Y4Pb7Ge (Cm)

Y4Pb7Ge was derived from YGe2 (Cmcm; itself a constructed crystal) by replacing 87.5% of the Ge by Pb in an ordered pattern.

r2SCAN: meta-GGA DFT, gave the structure
PBEsol: plane-wave DFT, relaxed for itself
MACE-MPA-0: machine-learned potential, relaxed for itself

Computing times, on virtual CPUs of a shared AMD EPYC server
Method | k-points | One run
r2SCAN | 6×6×4 | 3.7 min on 1 CPU
PBEsol | 6×6×4 | 2.1 min on 1 CPU
MACE-MPA-0 | n/a | under 1 s on 1 CPU
One run is the wall time to compute the 12-atom cell from scratch, at fixed geometry with those k-points, plus any analysis of its bands, orbitals and charges, which differs between methods.

The density of states is a broadened average over interpolated bands, and can be 20% or more from the value at the Fermi level itself.

The crystal is monoclinic (Cm). Its primitive cell in POSCAR format:
Y4Pb7Ge
1.0
-4.4542 0.0036 4.4477
4.4542 -0.0036 4.4477
2.2198 8.3696 0
Pb Ge Y
7 1 4
Direct
0.3529 0.916 0.8691
0.834 0.3971 0.8691
0.1633 0.5867 0.1252
0.6481 0.1019 0.1374
0.0067 0.2605 0.4977
0.4895 0.7433 0.4977
0.5065 0.2435 0.5007
0.9991 0.7509 0.5039
0.1591 0.0602 0.2033
0.6898 0.5909 0.2033
0.3128 0.4372 0.7997
0.838 0.912 0.7929

At 0 K, r2SCAN finds no imaginary vibration at the zone centre. Its r2SCAN energy of mixing from YGe2 and YPb2 in the Cmcm structure is +42 meV/atom.

Formation energy (eV/atom): r2SCAN gives −0.506, PBEsol gives −0.454, MACE-MPA-0 gives −0.383
Volume per atom (Å³): r2SCAN gives 27.64, PBEsol gives 26.62, MACE-MPA-0 gives 28.21
Bulk modulus (GPa): PBEsol gives 61, MACE-MPA-0 gives 52
Density of states within 0.4 eV of E_F (states/eV per atom): r2SCAN gives 0.52, PBEsol gives 0.56
Shear modulus (GPa): PBEsol gives 33, MACE-MPA-0 gives 25
Debye temperature from elasticity (K): PBEsol gives 205, MACE-MPA-0 gives 180

It has no band gap in r2SCAN, and the states at the Fermi level are mainly Y d and Pb p.